Relaxed surfaces of Sc2Ti2O7 (Fd-3m)

Miller indices refer to the conventional cell with roughly a = 9.8 Å. A slab's termination, or an adsorbate's site, needn't be the most stable one. Unless it was free, the lattice is the bulk crystal's, which may come from another functional.

A (331) slab (70 O, 20 Sc and 20 Ti atoms), relaxed in r2SCAN with the first 43 atoms held:
110
Lattice="6.9277 0 0 3.4639 15.0987 0 0 0 26.5306" pbc="T T F"
Ti 3.464 5.563 11.187
Ti 6.928 5.563 11.187
Sc 5.196 13.112 11.187
Ti 8.66 13.112 11.187
O 5.196 4.73 11.383
O 3.203 11.98 11.723
O 7.189 11.98 11.723
O 1.732 2.346 11.945
O 5.196 1.987 12.03
Sc 3.464 0.795 12.311
Sc 6.928 0.795 12.311
O 3.725 7.092 12.338
O 6.666 7.092 12.338
Ti 5.196 8.344 12.311
Sc 8.66 8.344 12.311
O 3.725 9.596 12.284
O 6.666 9.596 12.284
O 5.196 14.701 12.592
O 8.66 14.342 12.677
O 3.203 4.708 12.9
O 7.189 4.708 12.9
O 5.196 11.958 13.239
Ti 1.732 3.576 13.435
Sc 5.196 3.576 13.435
Ti 3.464 11.125 13.435
Ti 6.928 11.125 13.435
O 8.66 10.293 13.631
O 3.203 2.444 13.97
O 7.189 2.444 13.97
O 5.196 7.909 14.193
O 1.732 7.549 14.278
O 3.725 0.06 14.532
O 6.666 0.06 14.532
Sc 3.464 6.357 14.559
Sc 6.928 6.357 14.559
O 3.203 12.655 14.585
O 7.189 12.655 14.585
Sc 5.196 13.907 14.559
Ti 8.66 13.907 14.559
O 5.196 5.165 14.84
O 1.732 4.806 14.924
O 3.725 10.271 15.147
O 6.666 10.271 15.147
O 5.196 6.515 7.413
O 1.732 6.21 7.82
O 1.732 3.473 7.869
Sc 3.56 5.264 8.11
Sc 6.832 5.264 8.11
O 5.196 3.978 8.253
O 8.66 14.961 8.259
O 5.196 14.827 8.361
O 3.552 8.917 8.54
O 6.84 8.917 8.54
Ti 5.196 7.895 8.692
Ti 3.484 0.034 8.953
Ti 6.907 0.034 8.953
Sc 8.66 7.813 9.014
Ti 1.732 2.925 9.484
O 3.443 1.709 9.551
O 6.948 1.709 9.551
O 3.876 6.577 9.61
O 6.516 6.577 9.61
O 8.66 12.223 9.659
O 5.196 11.547 9.946
Sc 5.196 3.106 9.987
O 3.12 4.138 9.983
O 7.272 4.138 9.983
Sc 3.578 10.286 10.192
Sc 6.813 10.286 10.192
O 5.196 8.86 10.463
O 8.66 9.281 10.54
O 3.437 14.386 10.622
O 6.955 14.386 10.622
O 1.732 6.422 11.012
Sc 8.66 9.339 15.46
O 5.196 2.555 15.554
Ti 5.196 9.22 15.614
Ti 3.497 1.596 15.788
Ti 6.895 1.596 15.788
O 1.732 0.745 15.97
O 3.668 8.088 16.335
O 6.723 8.088 16.335
O 5.196 13.062 16.559
Ti 1.732 4.382 16.657
Sc 5.196 4.384 16.703
O 3.272 5.615 16.736
O 7.12 5.615 16.736
O 8.66 13.133 16.653
O 3.108 3.149 16.878
O 7.284 3.149 16.878
O 8.66 10.454 17.194
O 3.925 0.608 17.282
O 6.467 0.608 17.282
O 5.196 10.444 17.272
Sc 3.473 11.95 17.333
Sc 6.919 11.95 17.333
Sc 5.196 14.664 17.701
Ti 3.572 7.162 17.908
Ti 6.82 7.162 17.908
Ti 8.66 14.398 17.943
O 5.196 6.191 18.25
O 1.732 7.339 18.375
O 3.426 13.63 18.524
O 6.966 13.63 18.524
Sc 8.66 9.593 18.954
Ti 5.196 10.003 19.029
O 3.847 8.532 19.118
O 6.545 8.532 19.118
O 3.536 10.953 19.174
O 6.855 10.953 19.174
